Relaxed structures from a DFT study of NMe3 adsorbed on α-cristobalite SiO2(101) with 2.4 OSiMe3 and 2.4 OH per nm²

They can include metastable forms and reference structures, such as a clean host or a free molecule. Learned potentials proposed many of the starting structures, and made any amorphous part.

A slab (C15H57NO64Si36), relaxed in r2SCAN+rVV10 with the first 40 atoms held:
173
Lattice="12.8567 0 0 -2.0524 12.6918 0 0 0 33" pbc="T T F"
H 7.08 2.814 5
H 3.353 5.987 5
H -0.375 9.16 5
H 8.755 12.333 5
H 1.73 0.184 5.474
H 10.859 3.357 5.474
H 7.132 6.53 5.474
H 3.405 9.703 5.474
O 5.86 1.102 6.332
O 2.133 4.275 6.332
O 11.262 7.448 6.332
O 7.535 10.621 6.332
Si 6.589 2.542 6.355
Si 2.862 5.715 6.355
Si -0.866 8.888 6.355
Si 8.264 12.061 6.355
Si 2.254 0.294 6.843
O 9.267 0.518 6.773
Si 11.383 3.467 6.843
O 5.539 3.691 6.773
Si 7.656 6.64 6.843
O 1.812 6.864 6.773
Si 3.929 9.813 6.843
O 10.941 10.037 6.773
O 0 2.816 6.898
O 9.129 5.989 6.898
O 5.402 9.162 6.898
O 1.675 12.335 6.898
Si 5.232 0.017 7.345
O 2.383 1.84 7.29
Si 1.505 3.19 7.345
O 11.512 5.013 7.29
Si 10.634 6.363 7.345
O 7.785 8.186 7.29
Si 6.907 9.536 7.345
O 4.058 11.358 7.29
O 7.806 2.577 7.414
O 4.078 5.75 7.414
O 0.351 8.923 7.414
O 9.48 12.096 7.414
Si 9.107 1.719 7.842
Si 5.377 4.895 7.839
Si 1.647 8.067 7.839
Si 10.776 11.234 7.849
O 10.409 2.674 7.864
O 6.682 5.847 7.865
O 2.955 9.017 7.866
O -0.773 12.186 7.867
O 5.239 0.645 8.839
O 1.532 3.805 8.843
O 10.696 6.993 8.835
O 6.925 10.162 8.845
O 8.929 1.105 9.32
O 5.186 4.3 9.323
O 1.434 7.473 9.321
O 10.562 10.611 9.324
O 9.72 5.009 10.212
O 5.921 8.194 10.224
O 2.148 11.391 10.243
Si 4.862 0.171 10.336
O 0.564 1.861 10.294
Si 10.316 6.507 10.327
Si 6.542 9.682 10.339
Si 1.172 3.355 10.357
O 3.661 6.927 10.63
O 11.159 0.577 10.693
O 7.433 3.807 10.655
O -0.092 10.037 10.681
Si 9.651 1.131 10.766
Si 5.915 4.323 10.761
Si 2.162 7.508 10.759
Si -1.598 10.619 10.781
O 9.177 7.483 10.935
O 3.776 1.15 11.026
O 0.092 4.372 10.991
O 5.442 10.652 11.025
O 6.189 0.212 11.249
Si 8.922 4.047 11.245
Si 5.126 7.215 11.241
Si 12.636 0.871 11.313
O 2.506 3.429 11.266
O 11.596 6.58 11.303
O 7.836 9.712 11.299
Si 1.383 10.382 11.255
O 9.671 2.63 11.366
O 5.928 5.821 11.387
O 2.237 9.014 11.354
O -1.508 12.123 11.369
O 8.795 0.166 11.733
O 5.101 3.334 11.734
O 1.332 6.586 11.775
O 10.397 9.686 11.788
Si 3.703 2.531 11.868
Si -0.024 5.711 11.886
Si 9.041 8.8 11.867
Si 5.357 12.04 11.86
O 8.917 4.695 12.732
O 5.066 7.86 12.73
O -0.233 1.554 12.758
H 8.446 5.525 12.846
H 4.674 8.734 12.816
O 1.319 10.998 12.757
H 0.954 11.884 12.851
H 9.265 11.5 13.2
O 3.463 2.209 13.428
H 6.506 2.16 13.399
O -0.222 5.38 13.441
H 2.923 5.366 13.411
O 8.742 8.341 13.375
O 5.094 11.744 13.42
H 12.47 0.99 13.587
H 4.607 4.927 13.718
H -0.12 8.4 13.718
H 8.191 1.85 13.816
H 6.633 6.097 13.942
H 11.006 8.102 13.896
H -1.386 11.252 14.03
H 8.129 12.607 13.982
C 7.163 1.794 14.19
C 3.607 4.954 14.157
H 6.408 9.944 14.173
C 8.948 11.909 14.16
H 0.666 3.324 14.428
C -0.887 7.998 14.388
H 4.298 0.252 14.556
Si 6.774 0.045 14.713
Si 3.146 3.237 14.709
Si -0.441 6.248 14.839
C 7.248 6.314 14.818
Si 7.92 8.051 14.788
H 8.581 11.085 14.786
N 10.065 12.609 14.789
H 8.007 5.538 14.927
H 7.098 2.491 15.027
H 3.646 5.648 14.996
C 6.526 9.26 15.013
H 2.756 11.319 15.023
C -1.659 11.708 14.982
H 5.577 8.739 15.149
H 1.241 1.85 15.187
C 1.371 2.934 15.161
H 10.206 5.207 15.216
C 2.954 12.384 15.166
H 1.864 6.993 15.319
H -0.894 8.63 15.28
H -0.802 12.264 15.367
H 6.583 6.238 15.685
H 10.959 10.903 15.692
C 11.139 5.273 15.779
H 10.898 1.235 15.866
H 11.514 4.253 15.899
C 1.109 6.418 15.859
H 6.707 9.865 15.901
H 5.239 2.74 15.99
H 6.824 12.279 16.009
C 11.693 0.511 16.052
C 4.173 2.809 16.204
H 1.121 3.323 16.15
H 1.554 5.478 16.179
H 9.935 7.59 16.193
C 9.089 8.272 16.221
C 5.756 12.346 16.215
H 2.772 12.626 16.215
H 9.475 9.293 16.27
H 12.531 1.028 16.519
H 3.853 1.877 16.671
H 5.439 11.422 16.7
H 9.266 12.438 16.75
H 10.928 5.672 16.773
H 0.848 6.987 16.756
H 7.659 0.468 16.931
H 4.034 3.608 16.939
H 8.537 8.086 17.147

A slab (C15H57NO64Si36), relaxed in r2SCAN+rVV10 with the first 40 atoms held:
173
Lattice="12.8567 0 0 -2.0524 12.6918 0 0 0 33" pbc="T T F"
H 7.08 2.814 5
H 3.353 5.987 5
H -0.375 9.16 5
H 8.755 12.333 5
H 1.73 0.184 5.474
H 10.859 3.357 5.474
H 7.132 6.53 5.474
H 3.405 9.703 5.474
O 5.86 1.102 6.332
O 2.133 4.275 6.332
O 11.262 7.448 6.332
O 7.535 10.621 6.332
Si 6.589 2.542 6.355
Si 2.862 5.715 6.355
Si -0.866 8.888 6.355
Si 8.264 12.061 6.355
Si 2.254 0.294 6.843
O 9.267 0.518 6.773
Si 11.383 3.467 6.843
O 5.539 3.691 6.773
Si 7.656 6.64 6.843
O 1.812 6.864 6.773
Si 3.929 9.813 6.843
O 10.941 10.037 6.773
O 0 2.816 6.898
O 9.129 5.989 6.898
O 5.402 9.162 6.898
O 1.675 12.335 6.898
Si 5.232 0.017 7.345
O 2.383 1.84 7.29
Si 1.505 3.19 7.345
O 11.512 5.013 7.29
Si 10.634 6.363 7.345
O 7.785 8.186 7.29
Si 6.907 9.536 7.345
O 4.058 11.358 7.29
O 7.806 2.577 7.414
O 4.078 5.75 7.414
O 0.351 8.923 7.414
O 9.48 12.096 7.414
Si 9.107 1.719 7.842
Si 5.377 4.895 7.839
Si 1.648 8.067 7.84
Si 10.776 11.234 7.849
O 10.409 2.674 7.864
O 6.682 5.847 7.864
O 2.955 9.017 7.866
O -0.773 12.186 7.867
O 5.242 0.646 8.839
O 1.533 3.805 8.843
O 10.693 6.994 8.834
O 6.928 10.163 8.844
O 8.928 1.106 9.321
O 5.185 4.301 9.323
O 1.439 7.474 9.323
O 10.563 10.614 9.325
O 9.739 5.004 10.22
O 5.945 8.184 10.225
O 2.166 11.382 10.239
Si 4.874 0.164 10.335
O 0.577 1.855 10.293
Si 10.328 6.505 10.328
Si 6.556 9.676 10.339
Si 1.182 3.35 10.358
O 7.441 3.814 10.64
O 3.674 6.939 10.626
O 11.166 0.585 10.684
O -0.085 10.046 10.672
Si 9.654 1.129 10.765
Si 5.92 4.319 10.759
Si 2.172 7.507 10.759
Si -1.592 10.621 10.781
O 9.19 7.473 10.95
O 3.786 1.135 11.032
O 0.103 4.362 11.004
O 5.452 10.638 11.031
O 6.206 0.204 11.242
Si 8.925 4.045 11.244
Si 5.14 7.214 11.242
Si 12.639 0.873 11.312
O 2.521 3.422 11.26
O 11.619 6.583 11.288
O 7.855 9.712 11.292
Si 1.388 10.383 11.253
O 9.664 2.625 11.373
O 5.928 5.813 11.395
O 2.234 9.011 11.362
O -1.509 12.122 11.376
O 8.809 0.152 11.731
O 5.115 3.319 11.727
O 1.354 6.572 11.774
O 10.412 9.68 11.788
Si 3.715 2.521 11.866
Si -0.01 5.71 11.884
Si 9.054 8.798 11.869
Si 5.369 12.031 11.859
O 8.907 4.693 12.732
O 5.083 7.862 12.73
O -0.233 1.563 12.752
H 8.447 5.531 12.839
H 4.715 8.749 12.811
O 1.32 11.009 12.75
H 0.962 11.898 12.835
H 9.344 11.459 13.256
H 6.512 2.138 13.375
O 3.474 2.2 13.427
O -0.224 5.398 13.442
H 3.031 5.363 13.415
O 8.749 8.351 13.379
O 5.104 11.736 13.419
H 12.473 1.008 13.588
H -0.098 8.422 13.678
H 8.192 1.856 13.828
H 4.696 4.881 13.761
H 11.031 8.131 13.891
H 6.659 6.107 14.004
H 8.165 12.575 13.96
H -1.322 11.309 14.124
C 7.158 1.788 14.182
C 3.687 4.934 14.177
H 6.46 9.99 14.246
C 8.994 11.903 14.188
H 0.692 3.399 14.387
C -0.853 8.032 14.368
H 4.305 0.227 14.564
Si 6.783 0.038 14.711
Si 3.164 3.228 14.709
Si -0.405 6.286 14.832
Si 7.954 8.065 14.808
H 8.629 11.1 14.843
N 10.081 12.654 14.811
H 8.068 5.552 14.937
C 7.301 6.323 14.861
H 7.066 2.493 15.011
H 3.722 5.627 15.017
C 6.544 9.254 15.045
H 2.777 11.299 15.034
C 1.373 2.984 15.129
H 5.593 8.722 15.104
C -1.625 11.788 15.055
H 1.203 1.906 15.151
H -0.843 8.678 15.249
C 2.967 12.366 15.172
H 10.247 5.259 15.277
H 1.915 7.028 15.257
H -0.789 12.377 15.438
H 6.668 6.237 15.749
H 10.862 1.288 15.813
C 11.194 5.329 15.816
C 1.169 6.459 15.816
H 11 11.001 15.788
H 11.568 4.309 15.94
C 11.672 0.594 16.042
H 5.209 2.639 16.035
H 6.682 9.799 15.978
H 6.842 12.262 15.987
H 1.122 3.382 16.114
H 1.617 5.52 16.133
C 4.142 2.751 16.223
H 9.996 7.64 16.185
C 9.146 8.316 16.218
H 9.526 9.339 16.246
C 5.778 12.347 16.206
H 2.788 12.611 16.221
H 12.488 1.151 16.502
H 3.772 1.829 16.674
H 0.926 7.033 16.716
H 5.455 11.433 16.705
H 11.008 5.742 16.809
H 9.252 12.54 16.763
H 7.702 0.479 16.915
H 4.017 3.55 16.961
H 8.612 8.139 17.157

A slab (C15H57NO64Si36), relaxed in r2SCAN+rVV10 with the first 40 atoms held:
173
Lattice="12.8567 0 0 -2.0524 12.6918 0 0 0 33" pbc="T T F"
H 7.08 2.814 5
H 3.353 5.987 5
H -0.375 9.16 5
H 8.755 12.333 5
H 1.73 0.184 5.474
H 10.859 3.357 5.474
H 7.132 6.53 5.474
H 3.405 9.703 5.474
O 5.86 1.102 6.332
O 2.133 4.275 6.332
O 11.262 7.448 6.332
O 7.535 10.621 6.332
Si 6.589 2.542 6.355
Si 2.862 5.715 6.355
Si -0.866 8.888 6.355
Si 8.264 12.061 6.355
Si 2.254 0.294 6.843
O 9.267 0.518 6.773
Si 11.383 3.467 6.843
O 5.539 3.691 6.773
Si 7.656 6.64 6.843
O 1.812 6.864 6.773
Si 3.929 9.813 6.843
O 10.941 10.037 6.773
O 0 2.816 6.898
O 9.129 5.989 6.898
O 5.402 9.162 6.898
O 1.675 12.335 6.898
Si 5.232 0.017 7.345
O 2.383 1.84 7.29
Si 1.505 3.19 7.345
O 11.512 5.013 7.29
Si 10.634 6.363 7.345
O 7.785 8.186 7.29
Si 6.907 9.536 7.345
O 4.058 11.358 7.29
O 7.806 2.577 7.414
O 4.078 5.75 7.414
O 0.351 8.923 7.414
O 9.48 12.096 7.414
Si 9.106 1.719 7.841
Si 5.376 4.893 7.843
Si 1.648 8.068 7.839
Si 10.776 11.234 7.847
O 10.408 2.674 7.865
O 6.681 5.846 7.866
O 2.957 9.015 7.865
O -0.773 12.185 7.867
O 5.278 0.637 8.841
O 1.533 3.809 8.844
O 10.66 7.003 8.831
O 6.935 10.156 8.845
O 8.92 1.1 9.316
O 5.177 4.298 9.328
O 1.429 7.488 9.326
O 10.563 10.611 9.322
O 9.681 5.033 10.23
O 5.955 8.182 10.246
O 2.167 11.366 10.203
Si 4.872 0.149 10.325
O 0.52 1.868 10.251
Si 10.294 6.525 10.329
Si 6.556 9.68 10.341
Si 1.146 3.353 10.351
O 3.666 6.956 10.609
O 11.14 0.566 10.697
O 7.402 3.792 10.681
O -0.088 10.053 10.682
Si 9.636 1.134 10.764
Si 5.881 4.307 10.781
Si 2.162 7.515 10.761
Si -1.593 10.634 10.776
O 3.758 1.133 10.958
O 0.07 4.371 10.992
O 9.177 7.5 10.979
O 5.443 10.652 11
Si 5.126 7.213 11.245
Si 1.39 10.396 11.245
O 6.16 0.178 11.296
Si 12.622 0.879 11.292
O 9.664 2.638 11.347
O 2.462 3.392 11.29
Si 8.897 4.046 11.252
O 11.607 6.605 11.256
O 7.845 9.736 11.308
O 5.895 5.804 11.411
O 2.217 9.014 11.383
O -1.504 12.142 11.351
O 8.774 0.184 11.739
O 5.048 3.319 11.742
O 1.347 6.565 11.764
O 10.407 9.71 11.793
Si 3.668 2.48 11.85
Si -0.035 5.726 11.864
Si 9.048 8.832 11.891
Si 5.36 12.021 11.868
O -0.228 1.578 12.729
O 5.037 7.859 12.733
O 1.338 11.08 12.72
O 8.895 4.665 12.75
H 4.688 8.754 12.802
H 0.985 11.976 12.763
H 8.434 5.499 12.879
H 9.371 11.513 13.217
O 3.43 2.048 13.385
O -0.282 5.455 13.426
O 8.755 8.419 13.413
O 5.163 11.666 13.425
H 0.009 8.536 13.496
H 12.543 1.013 13.565
H 5.923 1.877 13.629
H 7.681 1.891 13.737
H 3.75 5.134 13.809
H 10.334 0.004 13.949
H 11.166 8.272 13.891
H -1.287 11.258 13.969
H 6.817 6.068 14.169
C 9.06 11.963 14.16
C 6.762 1.643 14.28
H 0.865 3.659 14.278
C -0.675 8.174 14.27
H 5.188 4.281 14.37
H 6.479 10.026 14.544
C 4.147 4.507 14.612
H 2.224 6.889 14.665
Si 3.2 2.913 14.794
Si -0.206 6.442 14.761
H 8.64 11.177 14.802
H 2.395 11.887 14.848
Si 4.795 12.546 14.795
N 10.205 12.625 14.783
Si 8.036 8.098 14.873
H 5.615 8.535 14.908
C -1.525 11.708 14.933
H 0.947 2.073 15.01
C 1.373 3.077 15.046
H 8.328 5.585 14.977
C 7.519 6.314 14.972
H 6.724 2.312 15.143
H -0.566 8.847 15.124
C 6.504 9.117 15.144
H -0.651 12.258 15.289
C 1.524 6.568 15.44
H 4.136 5.1 15.528
H 3.459 10.651 15.501
C 3.271 11.729 15.477
H 10.486 5.626 15.638
H -1.745 10.901 15.645
H 9.075 0.327 15.787
H 11.145 1.306 15.909
H 1.893 5.639 15.869
H 6.962 6.189 15.907
H 1.144 3.502 16.026
C 11.512 5.658 16.007
C 11.878 0.514 16.066
H 10.215 8.03 16.107
C 6.124 12.492 16.103
H 11.828 4.627 16.183
H 1.535 7.329 16.226
C 9.241 8.497 16.239
H 6.448 9.401 16.198
H 4.9 1.785 16.262
C 3.826 1.962 16.267
H 9.391 9.575 16.334
H 3.323 0.998 16.365
H 6.405 11.496 16.437
H -0.103 0.946 16.549
H 3.043 12.052 16.493
H 9.392 12.45 16.739
H 7.779 0.34 16.97
H 11.517 6.183 16.965
H 3.589 2.544 17.163
H 8.824 8.143 17.186

A slab (C15H57NO64Si36), relaxed in r2SCAN+rVV10 with the first 40 atoms held:
173
Lattice="12.8567 0 0 -2.0524 12.6918 0 0 0 33" pbc="T T F"
H 7.08 2.814 5
H 3.353 5.987 5
H -0.375 9.16 5
H 8.755 12.333 5
H 1.73 0.184 5.474
H 10.859 3.357 5.474
H 7.132 6.53 5.474
H 3.405 9.703 5.474
O 5.86 1.102 6.332
O 2.133 4.275 6.332
O 11.262 7.448 6.332
O 7.535 10.621 6.332
Si 6.589 2.542 6.355
Si 2.862 5.715 6.355
Si -0.866 8.888 6.355
Si 8.264 12.061 6.355
Si 2.254 0.294 6.843
O 9.267 0.518 6.773
Si 11.383 3.467 6.843
O 5.539 3.691 6.773
Si 7.656 6.64 6.843
O 1.812 6.864 6.773
Si 3.929 9.813 6.843
O 10.941 10.037 6.773
O 0 2.816 6.898
O 9.129 5.989 6.898
O 5.402 9.162 6.898
O 1.675 12.335 6.898
Si 5.232 0.017 7.345
O 2.383 1.84 7.29
Si 1.505 3.19 7.345
O 11.512 5.013 7.29
Si 10.634 6.363 7.345
O 7.785 8.186 7.29
Si 6.907 9.536 7.345
O 4.058 11.358 7.29
O 7.806 2.577 7.414
O 4.078 5.75 7.414
O 0.351 8.923 7.414
O 9.48 12.096 7.414
Si 9.103 1.722 7.842
Si 1.648 8.069 7.831
Si 10.779 11.238 7.847
O 10.412 2.669 7.866
Si 5.376 4.888 7.855
O 6.681 5.843 7.866
O 2.956 9.016 7.866
O -0.773 12.191 7.865
O 5.269 0.656 8.83
O 1.531 3.805 8.848
O 10.677 6.974 8.838
O 6.953 10.151 8.845
O 8.879 1.143 9.328
O 5.187 4.291 9.346
O 1.41 7.467 9.302
O 10.59 10.643 9.335
O 2.121 11.428 10.203
Si 4.829 0.212 10.319
O 0.437 1.897 10.254
Si 1.088 3.374 10.342
O 9.559 5.072 10.267
Si 10.231 6.543 10.326
O 5.881 8.236 10.257
Si 6.523 9.716 10.34
O 3.631 6.918 10.62
O 11.063 0.585 10.696
Si 2.139 7.512 10.736
Si 9.568 1.181 10.786
O 7.329 3.759 10.825
Si 5.82 4.333 10.837
O -0.092 10.115 10.773
Si -1.602 10.682 10.807
O 3.73 1.236 10.91
O -0.013 4.399 10.94
O 9.127 7.583 10.874
O 5.411 10.736 10.918
O 6.106 0.239 11.302
Si 12.538 0.893 11.276
Si 8.833 4.083 11.329
O 11.504 6.599 11.314
Si 5.082 7.244 11.258
O 2.243 9.026 11.3
O 7.783 9.768 11.348
Si 1.421 10.416 11.257
O 9.647 2.685 11.386
O 2.344 3.41 11.351
O 5.887 5.853 11.396
O -1.548 12.198 11.383
O 1.268 6.606 11.733
O 8.7 0.255 11.772
O 4.919 3.425 11.823
Si -0.092 5.739 11.847
O 10.374 9.756 11.786
Si 5.3 12.058 11.846
Si 3.58 2.519 11.892
Si 9.027 8.863 11.856
O 4.964 7.878 12.746
O 12.498 1.506 12.779
O 8.882 4.704 12.829
H 4.612 8.769 12.841
O 1.511 11.016 12.76
H 12.081 2.363 12.909
H 8.589 5.611 12.973
H 0.993 11.799 12.968
O 3.312 2.018 13.39
O -0.264 5.385 13.405
O 8.809 8.33 13.356
O 5.087 11.629 13.379
H 7.322 2.011 13.626
H 0.199 8.52 13.573
H 5.613 1.633 13.854
H 6.488 4.713 14.014
H 11.379 8.129 13.96
H -0.783 12.412 13.968
H 9.102 11.342 14.077
H 0.948 3.521 14.248
H 5.215 5.926 14.248
C 6.595 1.578 14.32
H 2.44 6.886 14.27
C -0.454 8.087 14.336
H 6.272 9.852 14.407
H 10.543 10.472 14.605
C 5.774 5.123 14.729
Si 0.074 6.343 14.735
H 9.52 0.387 14.808
Si 2.539 1.692 14.823
C 9.49 10.654 14.833
Si 5.057 12.545 14.776
C -0.157 12.635 14.835
Si 8.572 9.031 14.855
H 0.616 11.872 14.938
H 5.067 4.316 14.993
H 6.312 8.178 14.981
C 1.124 2.866 15.101
C 1.909 6.37 15.074
C 6.744 9.171 15.116
H 6.578 2.219 15.203
H 2.35 5.378 15.18
H -0.387 8.732 15.217
H 0.201 2.317 15.292
H 2.889 11.583 15.471
C 6.75 12.687 15.534
H -0.809 12.536 15.709
H 8.025 4.244 15.751
H 9.44 11.164 15.798
H 10.907 5.517 15.865
N 6.481 5.645 15.886
C 3.889 11.64 15.906
H 7.137 11.747 15.921
H 1.328 3.496 15.969
H 2.105 6.92 16.001
H 8.835 6.907 16.044
H 4.246 10.616 16.043
C -0.898 5.611 16.141
H 10.343 7.842 16.147
H 6.512 9.507 16.13
H 4.594 1.232 16.172
C 3.732 1.891 16.238
C 9.257 7.907 16.162
H 4.092 2.918 16.325
H 8.755 0.708 16.363
H -0.532 4.617 16.398
H 4.93 6.952 16.388
C 7.324 4.634 16.492
H 6.74 3.785 16.898
C 5.55 6.185 16.856
H 3.813 12.103 16.892
H -0.842 6.234 17.037
H 8.956 8.274 17.147
H 3.2 1.652 17.165
H 7.894 5.07 17.316
H 4.877 5.409 17.268
H 6.097 6.637 17.686

A slab (C12H48O64Si36), relaxed in r2SCAN+rVV10 with the first 40 atoms held:
160
Lattice="12.8567 0 0 -2.0524 12.6918 0 0 0 29" pbc="T T F"
H 7.08 2.814 5
H 3.353 5.987 5
H -0.375 9.16 5
H 8.755 12.333 5
H 1.73 0.184 5.474
H 10.859 3.357 5.474
H 7.132 6.53 5.474
H 3.405 9.703 5.474
O 5.86 1.102 6.332
O 2.133 4.275 6.332
O 11.262 7.448 6.332
O 7.535 10.621 6.332
Si 6.589 2.542 6.355
Si 2.862 5.715 6.355
Si -0.866 8.888 6.355
Si 8.264 12.061 6.355
Si 2.254 0.294 6.843
O 9.267 0.518 6.773
Si 11.383 3.467 6.843
O 5.539 3.691 6.773
Si 7.656 6.64 6.843
O 1.812 6.864 6.773
Si 3.929 9.813 6.843
O 10.941 10.037 6.773
O 0 2.816 6.898
O 9.129 5.989 6.898
O 5.402 9.162 6.898
O 1.675 12.335 6.898
Si 5.232 0.017 7.345
O 2.383 1.84 7.29
Si 1.505 3.19 7.345
O 11.512 5.013 7.29
Si 10.634 6.363 7.345
O 7.785 8.186 7.29
Si 6.907 9.536 7.345
O 4.058 11.358 7.29
O 7.806 2.577 7.414
O 4.078 5.75 7.414
O 0.351 8.923 7.414
O 9.48 12.096 7.414
Si 9.105 1.723 7.833
Si 5.376 4.892 7.849
Si 1.648 8.068 7.84
O 10.411 2.672 7.866
O 6.681 5.845 7.866
O 2.957 9.016 7.866
Si 10.778 11.234 7.851
O -0.775 12.19 7.867
O 5.276 0.646 8.83
O 1.529 3.795 8.849
O 10.689 6.998 8.829
O 6.922 10.144 8.854
O 8.897 1.117 9.307
O 5.176 4.305 9.339
O 1.424 7.49 9.326
O 10.58 10.624 9.333
O 9.573 5.098 10.22
O 2.072 11.446 10.229
Si 4.804 0.219 10.31
O 0.463 1.928 10.337
Si 10.231 6.573 10.316
O 5.834 8.252 10.289
Si 1.102 3.412 10.363
Si 6.484 9.73 10.355
O 11.078 0.57 10.72
O 3.603 6.932 10.698
Si 9.588 1.186 10.759
O 7.352 3.781 10.759
Si 5.843 4.344 10.812
Si 2.115 7.549 10.781
O -0.121 10.077 10.79
Si -1.623 10.669 10.813
O 3.706 1.268 10.851
O 0.017 4.467 10.917
O 9.118 7.613 10.851
O 5.383 10.756 10.955
O 6.067 0.257 11.312
Si 12.552 0.892 11.305
O 9.668 2.698 11.317
O 2.384 3.473 11.344
Si 8.858 4.09 11.268
O 11.484 6.626 11.327
Si 5.07 7.24 11.296
Si 1.374 10.44 11.294
O 5.899 5.857 11.396
O 2.225 9.064 11.351
O 7.743 9.774 11.364
O -1.536 12.191 11.354
O 8.688 0.286 11.737
Si 3.607 2.542 11.844
O 4.968 3.415 11.797
O 1.231 6.669 11.789
O 10.326 9.783 11.81
Si 5.282 12.104 11.848
Si -0.111 5.767 11.869
Si 8.991 8.872 11.862
O 12.502 1.579 12.772
O 8.9 4.701 12.77
O 5.007 7.838 12.806
O 1.409 11.074 12.788
H 8.424 5.52 12.936
H 4.529 8.662 12.94
H 1.098 11.976 12.911
O 3.359 1.986 13.334
O 8.761 8.323 13.35
O -0.305 5.379 13.412
O 5.112 11.788 13.418
H 11.941 1.202 13.453
H 7.533 2.254 13.454
H -0.014 8.452 13.632
H 11.125 8.155 13.905
H 5.928 1.795 14.013
H 6.325 9.793 14.041
H 6.631 6.202 14.15
H 3.702 4.945 14.216
H 7.917 12.064 14.236
H 9.828 1.138 14.332
C 6.983 1.812 14.288
C -0.742 8.059 14.348
H 0.807 3.389 14.459
Si 7.622 0.104 14.671
H 5.136 4.039 14.694
C 9.498 0.195 14.779
Si -0.29 6.309 14.794
H 2.138 6.765 14.816
Si 8.018 8.15 14.821
Si 3.145 2.61 14.865
C 4.086 4.217 14.934
H 8.089 5.647 15.011
C 7.326 6.427 14.963
C 6.668 9.41 15
H 7.105 2.482 15.144
H 0.87 1.783 15.183
C 1.326 2.776 15.197
H -0.702 8.704 15.229
H 10.377 5.416 15.52
C 1.414 6.376 15.537
H 5.802 8.99 15.516
H 7.03 10.256 15.584
H 9.851 0.169 15.813
H 3.471 0.371 15.861
H 4.04 4.677 15.924
H 1.769 5.408 15.885
C 11.382 5.452 15.946
H 6.747 6.362 15.889
C 3.827 1.381 16.084
H 4.915 1.36 16.094
H 11.713 4.42 16.088
H 9.711 9.455 16.054
H 3.761 11.859 16.059
H 1.158 3.202 16.191
H 10.055 7.731 16.215
C 9.257 8.468 16.173
C 4.808 12.116 16.227
H 1.405 7.057 16.392
H 5.319 11.221 16.579
H 11.327 5.925 16.929
H 6.897 0.168 17.027
H 3.489 1.632 17.093
H 8.737 8.458 17.136
